Relaxed crystal structures

NaNiO2 (P21/c), relaxed in r2SCAN+U:
{"group": "P2_1/c", "cell": {"a": 5.433, "b": 3.01, "c": 5.006, "beta": 106.34}, "sites": [["Ni", "2a", 0, 0, 0], ["Na", "2d", 0.5, 0.5, 0], ["O", "4e", 0.8049, 0.045, 0.2612]]}

Na3Ni2AlO6 (C2/m), relaxed in r2SCAN+U:
{"group": "C2/m", "cell": {"a": 5.214, "b": 8.493, "c": 5.579, "beta": 109.94}, "sites": [["Al", "2a", 0, 0, 0], ["Ni", "4g", 0, 0.3318, 0], ["Na", "2d", 0, 0.5, 0.5], ["Na", "4h", 0, 0.1702, 0.5], ["O", "4i", 0.2704, 0, 0.8117], ["O", "8j", 0.2877, 0.3355, 0.802]]}

Na3Ni2CoO6 (C2/m), relaxed in r2SCAN+U:
{"group": "C2/m", "cell": {"a": 5.202, "b": 8.719, "c": 5.512, "beta": 108.94}, "sites": [["Co", "2a", 0, 0, 0], ["Ni", "4g", 0, 0.3326, 0], ["Na", "2d", 0, 0.5, 0.5], ["Na", "4h", 0, 0.1688, 0.5], ["O", "4i", 0.2553, 0, 0.8079], ["O", "8j", 0.2823, 0.3425, 0.8021]]}

KNiO2 (Pmmn), relaxed in r2SCAN+U:
{"group": "Pmmn", "origin": 2, "cell": {"a": 3.444, "b": 4.158, "c": 7.817}, "sites": [["K", "2a", 0.25, 0.25, 0.1575], ["Ni", "2a", 0.25, 0.25, 0.5806], ["O", "2a", 0.25, 0.25, 0.8083], ["O", "2b", 0.25, 0.75, 0.5309]]}

KNiO2 (C2/m), relaxed in r2SCAN+U:
{"group": "C2/m", "cell": {"a": 12.787, "b": 4.346, "c": 5.391, "beta": 113.55}, "sites": [["K", "4i", 0.2991, 0, 0.2942], ["Ni", "2a", 0, 0, 0], ["Ni", "2c", 0, 0, 0.5], ["O", "4i", 0.1037, 0, 0.3592], ["O", "4i", 0.1041, 0, 0.8561]]}

Li3Ni2AlO6 (C2/m), relaxed in r2SCAN+U:
{"group": "C2/m", "cell": {"a": 5.039, "b": 8.316, "c": 5.081, "beta": 111.65}, "sites": [["Al", "2a", 0, 0, 0], ["Ni", "4g", 0, 0.332, 0], ["Li", "2d", 0, 0.5, 0.5], ["Li", "4h", 0, 0.1756, 0.5], ["O", "4i", 0.258, 0, 0.7872], ["O", "8j", 0.2749, 0.3353, 0.7735]]}

Na3Ni2AlO6 (C2), relaxed in r2SCAN+U:
{"group": "C2", "cell": {"a": 5.048, "b": 8.738, "c": 5.517, "beta": 107.85}, "sites": [["Al", "2a", 0, 0, 0], ["Ni", "2a", 0, 0.3331, 0], ["Ni", "2a", 0, 0.6661, 0], ["Na", "2b", 0, 0.4956, 0.5], ["Na", "2b", 0, 0.1724, 0.5], ["Na", "2b", 0, 0.8295, 0.5], ["O", "4c", 0.2594, 0.0114, 0.8054], ["O", "4c", 0.2903, 0.3319, 0.8061], ["O", "4c", 0.2556, 0.6559, 0.8066]]}

Na3Ni2AlO6 (C2/m), relaxed in r2SCAN+U:
{"group": "C2/m", "cell": {"a": 15.651, "b": 2.835, "c": 5.579, "beta": 110.01}, "sites": [["Al", "2a", 0, 0, 0], ["Ni", "4i", 0.3343, 0, -0.0093], ["Na", "2d", 0, 0.5, 0.5], ["Na", "4i", 0.8348, 0, 0.4976], ["O", "4i", 0.0902, 0, 0.8191], ["O", "4i", 0.4309, 0, 0.7963], ["O", "4i", 0.7605, 0, 0.8019]]}
